Relaxed structures from a DFT study of interstitial H in amorphous InGaZnO4 of low density (5.53 g/cm³)

They can include metastable forms and reference structures, such as a clean host or a free molecule. Learned potentials proposed many of the starting structures, and made any amorphous part.

A periodic cell (Ga24HIn24O96Zn24, charge +1), relaxed in HSE06:
169
Lattice="13.0894 0 0 0 13.0894 0 0 0 13.0894" pbc="T T T"
In 1.132 0.307 0.008
Ga 4.041 0.848 0.104
O 7.672 2.173 0.125
Ga 9.433 2.45 0.097
O 8.1 9.502 0.148
O 9.775 6.887 0.215
Zn 3.706 4.141 0.251
O 9.567 4.305 0.275
In 9.769 10.809 0.324
O 11.645 12.014 0.313
In 13.004 10.331 0.543
O 4.681 2.483 0.69
O 1.819 3.64 0.758
Zn 11.438 7.625 0.823
O 4.259 10.474 0.756
O 12.978 6.233 0.952
Zn 5.777 11.712 0.995
O 5.324 7.995 1.096
Ga 6.413 2.105 1.339
O 1.477 8.955 1.299
Zn 2.579 11.055 1.317
O 2.92 0.103 1.388
O 10.424 1.843 1.516
Zn 7.252 8.591 1.537
O 11.258 9.485 1.536
O 0.155 1.158 1.594
O 4.206 5.243 1.943
In 9.255 5.65 1.935
O 9.313 12.042 1.943
O 6.03 0.387 2
Ga 1.053 2.656 2.126
Ga 5.588 6.472 2.134
O 7.42 6.63 2.094
O 0.844 11.472 2.066
In 11.237 0.022 2.164
O 6.564 10.463 2.311
Zn 4.728 9.427 2.392
O 12.707 3.708 2.699
Ga 11.025 2.88 2.91
O 6.109 3.153 2.873
Zn 4.136 3.446 2.92
O 10.908 6.799 2.879
In 12.826 5.757 2.965
Ga 8.053 11.316 3.027
Zn 1.615 8.684 3.203
Zn 2.687 0.402 3.327
O 2.417 2.401 3.392
O 9.817 4.167 3.358
O 3.154 9.853 3.367
Zn 3.23 6.117 3.63
O 1.454 6.765 3.622
In 11.069 9.752 3.575
O 4.876 7.236 3.747
O 8.97 9.876 3.667
O 11.662 11.734 3.727
Ga 5.839 0.199 3.78
Ga 0.375 11.448 3.797
O 11.332 1.384 3.955
O 7.399 12.463 4.311
O 4.23 12.7 4.309
O 0.267 9.652 4.412
Ga 6.632 3.139 4.616
O 3.665 4.415 4.66
O 1.62 12.396 4.696
Ga 10.824 6.78 4.775
O 12.344 5.788 5.05
O 7.439 7.756 5.033
O 5.797 1.554 5.138
O 8.242 2.417 5.103
In 3.528 10.865 5.097
Ga 5.659 8.138 5.173
O 10.564 8.546 5.24
Ga 8.711 9.025 5.265
Zn 2.337 3.155 5.402
O 5.383 9.907 5.408
O 6.388 4.722 5.467
O 9.392 5.976 5.479
In 9.456 3.978 5.561
Zn 1.03 6.336 5.744
Ga 11.363 1.26 5.779
In 8.021 0.516 5.912
Ga 4.641 5.319 5.957
O 2.977 6.612 5.98
O 11.111 3.068 6.207
H 3.068 7.555 6.187
Ga 0.732 9.613 6.279
O 9.953 0.293 6.488
O 2.709 1.641 6.451
In 7.583 6.219 6.545
O 2.555 9.596 6.492
In 4.533 0.725 6.577
O 1.26 4.415 6.744
O 5.486 6.938 6.652
O 8.255 10.014 6.687
In 1.395 13.025 6.73
O 0.294 7.903 6.77
O 12.829 1.147 6.854
Zn 6.46 10.622 6.9
O 3.421 12.092 6.923
O 0.005 11.146 7.018
O 6.485 12.682 7.09
In 12.445 3.994 7.373
O 8.59 4.492 7.589
O 4.369 4.68 7.662
O 11.611 5.806 8.101
O 8.469 7.293 8.07
Ga 12.204 7.551 8.06
Zn 2.481 4.457 8.261
Zn 9.01 9.167 8.262
O 5.347 9.72 8.325
In 3.471 10.579 8.32
Zn 9.614 0.283 8.437
Zn 4.581 6.577 8.376
In 11.563 11.181 8.427
O 11.068 8.946 8.512
O 8.06 1.425 8.645
O 5.003 1.367 8.651
O 9.481 11.319 8.72
Ga 6.569 0.37 8.827
O 1.434 0.123 8.9
In 9.651 5.865 8.894
Zn 12.864 1.183 9.008
Zn 8.061 3.341 9.12
Zn 4.905 3.364 9.079
O 12.285 3.033 9.228
O 11.288 0.101 9.297
O 2.813 6.403 9.284
O 1.932 9.935 9.45
O 3.023 3.175 9.583
O 0.022 7.511 9.733
In 3.038 1.131 9.845
Zn 1.911 8.118 9.793
Ga 6.016 8.912 9.832
O 6.449 4.119 9.877
O 5.566 7.105 9.962
O 3.646 12.103 9.988
O 6.656 12.123 10.05
O 7.823 9.183 10.056
O 9.582 4.229 10.313
O 12.381 10.845 10.315
In 8.502 11.127 10.529
In 1.227 11.651 10.482
Ga 11.175 3.263 10.676
Zn 12.783 5.906 10.657
O 10.3 6.862 10.691
In 11.667 8.885 10.652
Ga 6.202 5.588 10.936
Ga 5.101 11.701 11.036
Ga 3.161 6.121 11.093
O 5.27 9.871 11.218
O 0.134 0.412 11.265
O 10.032 9.72 11.528
In 11.231 12.987 11.463
O 7.769 6.184 11.648
O 10.509 1.931 11.722
O 12.003 4.567 11.694
O 1.451 5.739 11.744
O 2.949 7.89 11.74
O 4.543 5.211 11.847
In 8.684 8.113 11.797
O 2.776 1.113 11.906
Ga 9.588 5.473 11.93
O 9.313 12.32 11.925
O 12.651 8.538 12.439
O 1.456 11.347 12.538
O 5.302 12.762 12.511
Zn 4.351 8.934 12.664
Zn 0.374 4.54 12.993
In 1.288 7.483 13.03

A periodic cell (Ga24HIn24O96Zn24, charge +1), relaxed in r2SCAN:
169
Lattice="13.0894 0 0 0 13.0894 0 0 0 13.0894" pbc="T T T"
In 1.115 0.297 0.059
O 7.69 2.349 0.12
Ga 9.479 2.525 0.081
O 7.973 9.597 0.132
Ga 4.03 0.855 0.16
Zn 3.579 4.151 0.24
O 9.73 6.969 0.228
O 9.757 4.371 0.257
In 9.731 10.822 0.321
O 11.611 12.028 0.312
In 12.998 10.321 0.517
O 4.662 2.479 0.775
O 1.787 3.535 0.816
Zn 11.45 7.616 0.805
O 4.275 10.503 0.814
O 12.959 6.204 0.983
O 5.333 7.999 0.951
Zn 5.809 11.707 1.071
Ga 6.442 2.14 1.342
O 1.504 8.94 1.337
O 2.926 0.088 1.446
Zn 2.587 11.046 1.415
O 10.401 1.869 1.523
O 11.229 9.498 1.485
Zn 7.246 8.634 1.566
O 0.131 1.114 1.673
O 4.195 5.258 1.881
In 9.296 5.724 1.939
Ga 5.587 6.476 1.978
O 9.27 12.076 1.962
O 6.184 0.397 2.06
O 7.414 6.669 2.062
O 0.816 11.461 2.059
In 11.224 0.027 2.18
Ga 1.031 2.614 2.22
Zn 4.697 9.335 2.394
O 6.551 10.45 2.407
O 12.706 3.696 2.768
Ga 11.005 2.897 2.926
O 6.114 3.209 2.858
Zn 4.126 3.42 2.875
O 10.95 6.895 2.924
In 12.859 5.761 3.002
Ga 8.074 11.306 3.081
Zn 1.648 8.679 3.24
Zn 2.717 0.43 3.383
O 2.445 2.393 3.437
O 9.856 4.254 3.362
O 3.135 9.929 3.352
Zn 3.28 6.089 3.511
In 11.124 9.702 3.539
O 4.844 7.399 3.55
O 9.011 9.832 3.62
O 1.531 6.774 3.708
O 11.66 11.716 3.746
Ga 5.907 0.216 3.825
Ga 0.376 11.44 3.801
O 11.286 1.373 3.947
O 0.298 9.635 4.429
O 4.283 12.755 4.376
O 7.37 12.328 4.506
Ga 6.658 3.222 4.584
O 3.706 4.487 4.593
O 1.663 12.346 4.699
Ga 10.901 6.809 4.833
O 7.525 7.716 4.9
O 8.304 2.499 4.984
Ga 5.765 8.134 4.985
O 12.404 5.8 5.073
In 3.519 10.896 5.111
O 5.902 1.592 5.174
Ga 8.805 8.961 5.225
O 10.653 8.584 5.283
O 5.369 9.877 5.401
Zn 2.432 3.25 5.511
O 6.407 4.765 5.479
In 9.495 4.05 5.571
O 9.454 6.059 5.573
Ga 11.328 1.242 5.77
Zn 1.125 6.354 5.756
In 7.981 0.728 5.996
Ga 4.621 5.33 6.026
O 11.128 3.058 6.166
Zn 6.72 10.97 6.216
Ga 0.728 9.581 6.309
O 2.656 1.606 6.41
O 2.974 6.465 6.432
O 9.909 0.283 6.476
In 7.551 6.246 6.543
O 5.476 7.003 6.469
O 2.586 9.57 6.522
In 4.505 0.78 6.552
O 8.257 9.969 6.605
O 1.265 4.406 6.701
In 1.37 12.994 6.733
O 12.784 1.077 6.849
O 0.327 7.882 6.817
O 3.426 12.093 6.948
O 0.003 11.112 7.043
Zn 3.794 8.014 7.147
O 6.432 12.721 7.067
In 12.475 3.988 7.344
O 4.238 4.193 7.407
O 8.604 4.475 7.586
Zn 2.621 5.107 7.988
O 11.583 5.797 8.014
O 8.386 7.289 8.103
Ga 12.233 7.511 8.113
Zn 8.888 9.161 8.266
Zn 9.597 0.171 8.416
O 4.738 9.124 8.43
O 8.043 1.393 8.512
O 11.023 8.873 8.525
In 3.419 10.709 8.459
In 11.532 11.042 8.474
O 4.956 1.349 8.674
O 9.408 11.22 8.714
Ga 6.534 0.359 8.823
O 1.424 0.103 8.919
Zn 12.806 1.133 8.942
In 9.667 5.879 8.872
Zn 4.955 3.386 8.951
O 12.238 2.957 9.147
Zn 8.128 3.315 9.101
O 11.266 0.003 9.289
O 1.761 10.008 9.395
O 2.383 6.244 9.529
O 3.074 3.152 9.732
O 13.078 7.459 9.806
In 3.055 1.037 9.88
O 6.49 4.024 9.856
Zn 1.823 8.218 9.896
Ga 5.779 8.691 9.892
O 7.602 9.11 10.029
O 6.636 12.124 10.048
O 3.694 12.1 10.062
O 9.643 4.257 10.332
O 5.265 6.961 10.346
O 12.248 10.754 10.424
Zn 0.565 5.693 10.488
In 8.432 11.044 10.545
In 1.055 11.639 10.527
H 3.002 3.461 10.645
Ga 11.293 3.349 10.674
O 10.131 6.926 10.695
In 11.557 8.71 10.719
Ga 6.186 5.426 10.994
Ga 3.491 6.325 11.081
Ga 5.146 11.713 11.122
O 5.226 9.89 11.204
O 0.108 0.4 11.296
O 12.416 4.579 11.456
O 9.917 9.68 11.52
In 11.173 13.01 11.469
O 10.572 2.002 11.716
O 7.708 6.112 11.722
O 2.908 8.045 11.669
In 8.507 8.116 11.812
O 2.774 1.147 11.948
O 4.546 4.994 11.851
Ga 9.537 5.524 11.917
O 9.247 12.326 11.903
O 1.866 5.674 12.082
O 12.676 8.504 12.471
O 1.473 11.343 12.557
O 5.335 12.785 12.589
Zn 4.299 9.021 12.664
Zn 0.416 4.539 13.038
In 1.341 7.45 13.077

A periodic cell (Ga24HIn24O96Zn24, charge +1), relaxed in HSE06:
169
Lattice="13.0894 0 0 0 13.0894 0 0 0 13.0894" pbc="T T T"
In 1.116 0.287 0.057
Ga 9.475 2.522 0.083
O 8.008 9.568 0.137
Ga 4.024 0.842 0.153
O 7.696 2.325 0.152
O 9.728 4.367 0.241
O 9.725 6.951 0.213
Zn 3.611 4.145 0.255
In 9.727 10.822 0.311
O 11.595 12.021 0.314
In 12.981 10.323 0.533
O 4.673 2.461 0.748
O 1.802 3.539 0.805
Zn 11.432 7.613 0.825
O 4.266 10.498 0.824
O 12.971 6.215 0.987
O 5.334 7.998 0.969
Zn 5.789 11.709 1.079
O 1.485 8.948 1.339
O 2.928 0.079 1.442
Ga 6.429 2.123 1.351
Zn 2.571 11.04 1.401
O 10.425 1.867 1.505
O 11.226 9.5 1.509
Zn 7.241 8.622 1.554
O 0.143 1.117 1.655
O 4.211 5.25 1.903
In 9.285 5.695 1.92
Ga 5.59 6.476 1.99
O 9.277 12.067 1.955
O 6.173 0.386 2.074
O 7.415 6.643 2.055
O 0.806 11.459 2.064
In 11.224 0.03 2.17
Ga 1.043 2.615 2.201
Zn 4.69 9.34 2.399
O 6.559 10.445 2.399
O 12.714 3.699 2.744
Ga 11.019 2.897 2.91
O 6.093 3.169 2.882
Zn 4.116 3.426 2.91
O 10.932 6.833 2.881
In 12.868 5.755 2.99
Ga 8.065 11.32 3.07
Zn 1.631 8.688 3.242
O 9.839 4.222 3.344
Zn 2.719 0.431 3.385
O 2.445 2.39 3.424
O 3.134 9.92 3.372
Zn 3.288 6.093 3.53
In 11.104 9.755 3.546
O 4.856 7.394 3.56
O 9.009 9.873 3.646
O 1.533 6.773 3.693
O 11.67 11.739 3.742
Ga 5.899 0.216 3.837
Ga 0.382 11.446 3.805
O 11.288 1.378 3.936
O 0.292 9.653 4.439
O 4.281 12.744 4.382
O 7.37 12.338 4.498
Ga 6.644 3.212 4.603
O 3.695 4.491 4.621
O 1.66 12.346 4.711
Ga 10.879 6.793 4.78
O 7.532 7.715 4.901
O 8.285 2.501 5.016
O 12.401 5.825 5.039
Ga 5.776 8.129 4.989
In 3.52 10.893 5.116
O 5.893 1.58 5.189
O 10.644 8.565 5.227
Ga 8.805 8.962 5.22
O 5.365 9.865 5.411
O 6.397 4.753 5.498
O 9.448 6.03 5.537
Zn 2.432 3.265 5.566
In 9.509 4.03 5.56
Zn 1.114 6.376 5.746
Ga 11.341 1.251 5.757
In 7.984 0.715 5.984
Ga 4.621 5.338 6.044
O 11.16 3.072 6.143
Zn 6.721 10.955 6.232
Ga 0.725 9.592 6.311
O 2.667 1.595 6.407
O 2.976 6.489 6.423
O 9.91 0.315 6.467
In 7.566 6.231 6.524
O 5.489 7 6.467
O 2.579 9.587 6.529
In 4.507 0.766 6.561
O 8.255 9.947 6.609
O 1.242 4.431 6.723
In 1.378 12.995 6.738
O 12.785 1.054 6.839
O 0.322 7.896 6.825
O 3.428 12.091 6.949
Zn 3.809 8.042 7.133
O 13.085 11.107 7.061
O 6.453 12.718 7.065
In 12.462 4 7.362
O 4.217 4.223 7.432
O 8.629 4.471 7.576
Zn 2.612 5.168 7.98
O 11.585 5.804 8.022
O 8.39 7.26 8.085
Ga 12.232 7.518 8.117
Zn 8.888 9.133 8.262
Zn 9.612 0.181 8.405
O 4.74 9.147 8.438
O 8.052 1.395 8.523
O 11.016 8.866 8.523
In 3.423 10.724 8.467
In 11.525 11.032 8.476
O 4.97 1.345 8.657
O 9.419 11.226 8.696
Ga 6.548 0.363 8.818
O 1.429 0.097 8.93
Zn 12.793 1.123 8.925
In 9.67 5.875 8.867
Zn 4.942 3.378 8.956
O 12.216 2.948 9.136
Zn 8.118 3.323 9.089
O 11.267 13.079 9.305
O 1.794 10.037 9.434
O 2.381 6.266 9.543
O 3.095 3.11 9.772
O 6.481 4.044 9.845
O 13.074 7.475 9.81
In 3.061 1.012 9.885
Zn 1.813 8.244 9.931
Ga 5.782 8.703 9.892
O 7.608 9.111 10.023
O 3.763 12.118 10.029
O 6.677 12.139 10.052
O 9.651 4.269 10.329
O 5.256 6.98 10.35
O 12.251 10.72 10.397
Zn 0.563 5.71 10.497
In 8.459 11.041 10.518
In 1.015 11.638 10.534
H 3.022 3.412 10.681
Ga 11.293 3.354 10.673
O 10.124 6.927 10.683
In 11.55 8.704 10.722
Ga 6.175 5.444 10.98
Ga 3.479 6.342 11.094
Ga 5.186 11.721 11.111
O 5.251 9.9 11.209
O 0.09 0.379 11.311
O 12.439 4.558 11.445
O 9.917 9.679 11.507
In 11.159 13.033 11.48
O 10.561 2.01 11.71
O 7.7 6.128 11.702
O 2.905 8.057 11.69
In 8.521 8.116 11.801
O 2.764 1.106 11.945
O 4.542 5.019 11.856
Ga 9.517 5.526 11.906
O 9.258 12.306 11.889
O 1.851 5.715 12.086
O 12.655 8.517 12.481
O 1.441 11.34 12.557
O 5.332 12.777 12.588
Zn 4.317 9.028 12.663
Zn 0.431 4.556 13.038
In 1.32 7.474 13.078

A periodic cell (Ga24HIn24O96Zn24, charge +1), relaxed in r2SCAN:
169
Lattice="13.0894 0 0 0 13.0894 0 0 0 13.0894" pbc="T T T"
In 1.118 0.28 0.046
Ga 4.032 0.839 0.142
O 7.674 2.255 0.113
Ga 9.451 2.469 0.11
Zn 3.664 4.128 0.241
O 9.773 6.918 0.222
O 8.013 9.53 0.168
O 9.682 4.318 0.287
In 9.735 10.792 0.338
O 11.618 12.004 0.315
In 13.007 10.304 0.518
O 4.685 2.461 0.731
O 1.823 3.597 0.744
Zn 11.477 7.6 0.792
O 4.284 10.486 0.832
O 13.02 6.21 0.946
O 5.359 7.996 1.033
Zn 5.804 11.701 1.075
O 1.491 8.926 1.314
O 2.933 0.062 1.422
Ga 6.436 2.11 1.351
Zn 2.592 11.034 1.402
O 10.398 1.841 1.55
O 11.248 9.471 1.486
O 0.135 1.144 1.623
Zn 7.277 8.615 1.624
O 4.22 5.245 1.898
In 9.304 5.688 1.942
O 9.291 12.052 1.979
O 6.17 0.375 2.072
Ga 5.607 6.465 2.054
O 7.439 6.645 2.107
O 0.824 11.462 2.055
In 11.243 0.014 2.183
Ga 1.081 2.629 2.15
Zn 4.719 9.346 2.433
O 6.56 10.452 2.413
O 12.738 3.694 2.705
Ga 11.053 2.884 2.92
O 6.114 3.195 2.854
Zn 4.124 3.406 2.897
O 10.973 6.864 2.894
In 12.881 5.747 2.97
Ga 8.084 11.291 3.092
Zn 1.647 8.668 3.216
O 2.491 2.359 3.329
Zn 2.731 0.416 3.372
O 9.902 4.234 3.373
O 3.139 9.902 3.372
Zn 3.275 6.076 3.54
In 11.125 9.695 3.539
O 4.849 7.347 3.63
O 9.003 9.787 3.601
O 1.524 6.767 3.678
O 11.668 11.705 3.744
Ga 5.906 0.183 3.835
Ga 0.388 11.431 3.799
O 11.341 1.38 3.969
O 0.31 9.631 4.427
O 4.283 12.723 4.388
O 7.384 12.318 4.513
Ga 6.649 3.208 4.584
O 3.695 4.454 4.6
O 1.663 12.346 4.702
Ga 10.909 6.782 4.801
O 8.3 2.496 4.988
O 7.486 7.714 4.951
O 12.41 5.771 5.052
Ga 5.718 8.119 5.083
In 3.508 10.861 5.14
O 5.903 1.575 5.17
Ga 8.8 8.932 5.221
O 10.653 8.555 5.264
O 5.377 9.885 5.411
O 6.393 4.755 5.476
O 9.451 6.053 5.55
In 9.501 4.044 5.559
Zn 2.537 3.324 5.731
Zn 1.112 6.362 5.73
Ga 11.34 1.249 5.794
In 7.988 0.721 5.994
Ga 4.619 5.341 6.011
Zn 6.736 10.957 6.229
O 11.092 3.047 6.251
O 2.98 6.478 6.322
Ga 0.74 9.584 6.308
O 2.663 1.591 6.408
O 9.92 0.274 6.479
In 4.507 0.747 6.539
In 7.554 6.228 6.558
O 5.48 6.971 6.568
O 2.584 9.546 6.58
O 8.299 9.986 6.59
In 1.359 13.001 6.732
O 1.245 4.449 6.795
O 0.295 7.881 6.776
O 12.793 1.116 6.889
O 13.086 11.122 7.027
O 3.409 12.087 6.952
O 6.434 12.713 7.069
In 12.469 3.957 7.403
O 4.149 4.165 7.354
Zn 3.752 7.875 7.382
O 8.584 4.482 7.58
Zn 2.595 5.2 8.002
O 11.593 5.783 8.079
O 8.418 7.294 8.095
Ga 12.192 7.523 8.059
Zn 8.89 9.171 8.258
Zn 9.582 0.2 8.424
In 11.518 11.09 8.439
O 8.027 1.408 8.501
O 11.022 8.902 8.507
O 4.78 9.146 8.45
In 3.419 10.692 8.454
O 4.952 1.365 8.662
O 9.405 11.249 8.72
Ga 6.525 0.364 8.818
O 1.435 0.11 8.923
Zn 4.909 3.416 8.922
In 9.647 5.863 8.889
Zn 12.832 1.146 9.011
Zn 8.08 3.324 9.094
O 2.814 6.638 9.242
O 11.256 0.044 9.284
O 12.294 2.986 9.251
O 1.751 10.031 9.415
O 3.037 3.174 9.709
O 0.003 7.491 9.736
O 6.44 4.055 9.832
In 3.074 1.046 9.865
Zn 1.844 8.237 9.873
Ga 5.819 8.722 9.911
O 7.646 9.111 10.03
O 3.713 12.101 10.046
O 6.645 12.133 10.044
O 9.595 4.212 10.316
O 5.354 7.018 10.44
O 12.222 10.81 10.403
In 1.057 11.658 10.519
H 2.929 3.491 10.616
Zn 13.084 5.825 10.609
In 8.431 11.041 10.55
Ga 11.204 3.27 10.698
O 10.202 6.888 10.694
In 11.561 8.77 10.68
Ga 6.192 5.44 11.011
Ga 3.496 6.377 10.98
Ga 5.154 11.715 11.118
O 5.279 9.901 11.244
O 0.094 0.409 11.285
O 9.919 9.664 11.525
In 11.17 12.954 11.464
O 12.111 4.588 11.637
O 10.515 1.928 11.734
O 1.66 5.742 11.721
O 7.76 6.075 11.707
O 2.953 8.04 11.723
O 4.484 5.026 11.809
In 8.537 8.077 11.822
O 2.773 1.132 11.929
Ga 9.601 5.478 11.933
O 9.243 12.293 11.929
O 12.675 8.499 12.423
O 1.464 11.335 12.544
O 5.343 12.776 12.589
Zn 4.37 8.991 12.698
Zn 0.437 4.548 12.969
In 1.354 7.451 13.011

A periodic cell (Ga24HIn24O96Zn24, charge +1), relaxed in HSE06:
169
Lattice="13.0894 0 0 0 13.0894 0 0 0 13.0894" pbc="T T T"
In 1.123 0.272 0.036
Ga 4.029 0.827 0.128
Ga 9.448 2.468 0.113
O 7.68 2.245 0.151
O 9.763 6.903 0.21
O 8.042 9.503 0.172
Zn 3.692 4.123 0.253
O 9.663 4.315 0.266
In 9.726 10.793 0.329
O 11.597 11.994 0.315
In 12.983 10.307 0.536
O 4.699 2.443 0.691
O 1.834 3.591 0.718
Zn 11.457 7.595 0.812
O 4.277 10.48 0.841
O 13.034 6.219 0.95
O 5.362 7.993 1.059
Zn 5.786 11.705 1.083
O 1.467 8.939 1.32
O 2.936 0.04 1.402
Ga 6.419 2.098 1.359
Zn 2.569 11.023 1.362
O 10.419 1.838 1.533
O 11.24 9.472 1.51
O 0.141 1.143 1.594
Zn 7.273 8.598 1.612
O 4.23 5.236 1.918
In 9.295 5.659 1.922
O 9.297 12.043 1.973
O 6.159 0.369 2.085
Ga 1.092 2.623 2.118
Ga 5.609 6.46 2.071
O 7.439 6.613 2.1
O 0.816 11.459 2.06
In 11.243 0.014 2.17
Zn 4.715 9.356 2.436
O 6.567 10.449 2.405
O 12.752 3.692 2.681
Ga 11.071 2.88 2.902
O 6.088 3.162 2.877
Zn 4.107 3.411 2.942
O 10.962 6.803 2.854
In 12.891 5.736 2.959
Ga 8.076 11.302 3.081
Zn 1.633 8.674 3.221
O 2.502 2.331 3.271
Zn 2.736 0.403 3.359
O 9.893 4.203 3.353
O 3.143 9.882 3.397
In 11.105 9.743 3.545
Zn 3.278 6.07 3.559
O 4.861 7.325 3.647
O 9.002 9.824 3.626
O 1.525 6.764 3.668
O 11.679 11.724 3.738
Ga 5.9 0.182 3.845
Ga 0.395 11.435 3.802
O 11.348 1.381 3.954
O 0.306 9.647 4.439
O 4.284 12.709 4.394
O 7.386 12.328 4.505
Ga 6.633 3.2 4.601
O 3.675 4.453 4.639
O 1.664 12.341 4.714
Ga 10.89 6.765 4.75
O 7.493 7.708 4.949
O 8.28 2.503 5.014
O 12.407 5.792 5.021
Ga 5.73 8.111 5.083
In 3.512 10.853 5.145
O 5.898 1.561 5.184
O 10.644 8.535 5.21
Ga 8.8 8.929 5.215
O 5.377 9.872 5.418
In 9.519 4.024 5.541
O 6.376 4.738 5.507
O 9.445 6.024 5.511
Zn 1.1 6.385 5.721
Ga 11.357 1.258 5.776
Zn 2.573 3.364 5.898
In 7.99 0.713 5.98
Ga 4.614 5.354 6.026
O 11.141 3.067 6.207
Zn 6.739 10.943 6.241
O 2.98 6.504 6.327
Ga 0.736 9.594 6.313
O 2.68 1.578 6.422
O 9.919 0.317 6.467
In 4.513 0.724 6.543
In 7.568 6.21 6.537
O 5.491 6.969 6.566
O 2.578 9.562 6.59
O 8.295 9.959 6.593
In 1.37 13 6.736
O 0.286 7.896 6.785
O 12.792 1.08 6.88
O 1.217 4.494 6.854
O 13.08 11.115 7.049
O 3.411 12.079 6.951
O 6.455 12.711 7.065
In 12.445 3.982 7.425
O 4.101 4.193 7.372
Zn 3.768 7.92 7.357
O 8.615 4.478 7.566
Zn 2.581 5.294 8.009
O 11.585 5.8 8.087
O 8.414 7.265 8.076
Ga 12.19 7.535 8.066
Zn 8.889 9.142 8.254
Zn 9.598 0.21 8.409
In 11.511 11.08 8.443
O 8.034 1.411 8.507
O 11.009 8.897 8.508
O 4.792 9.176 8.453
In 3.426 10.709 8.466
O 4.967 1.361 8.64
O 9.415 11.256 8.696
Ga 6.539 0.367 8.811
O 1.438 0.102 8.932
Zn 4.89 3.404 8.921
In 9.644 5.862 8.887
Zn 12.816 1.133 8.986
Zn 8.071 3.333 9.078
O 12.252 2.97 9.231
O 11.254 0.026 9.301
O 2.81 6.682 9.276
O 1.788 10.064 9.456
O 13.083 7.511 9.743
O 3.064 3.124 9.752
O 6.429 4.085 9.8
In 3.083 1.016 9.864
Zn 1.834 8.268 9.912
Ga 5.825 8.735 9.91
O 7.654 9.114 10.021
O 3.789 12.119 10.011
O 6.687 12.149 10.045
O 9.595 4.226 10.314
O 5.347 7.042 10.448
O 12.222 10.776 10.379
In 8.46 11.039 10.52
In 1.014 11.658 10.526
Zn 0.001 5.844 10.619
Ga 11.198 3.279 10.698
H 2.975 3.434 10.658
O 10.189 6.889 10.686
In 11.55 8.765 10.686
Ga 6.179 5.457 10.992
Ga 3.488 6.402 11.004
Ga 5.199 11.723 11.107
O 5.305 9.911 11.248
O 0.074 0.387 11.298
O 9.914 9.664 11.515
In 11.154 12.978 11.476
O 12.14 4.571 11.616
O 10.502 1.938 11.727
O 1.653 5.785 11.732
O 7.744 6.091 11.691
O 4.482 5.045 11.807
O 2.951 8.053 11.759
In 8.547 8.079 11.813
O 2.766 1.088 11.918
Ga 9.569 5.482 11.922
O 9.25 12.275 11.914
O 12.653 8.51 12.435
O 1.429 11.329 12.544
O 5.346 12.768 12.586
Zn 4.395 8.997 12.699
Zn 0.456 4.567 12.964
In 1.333 7.478 13.019
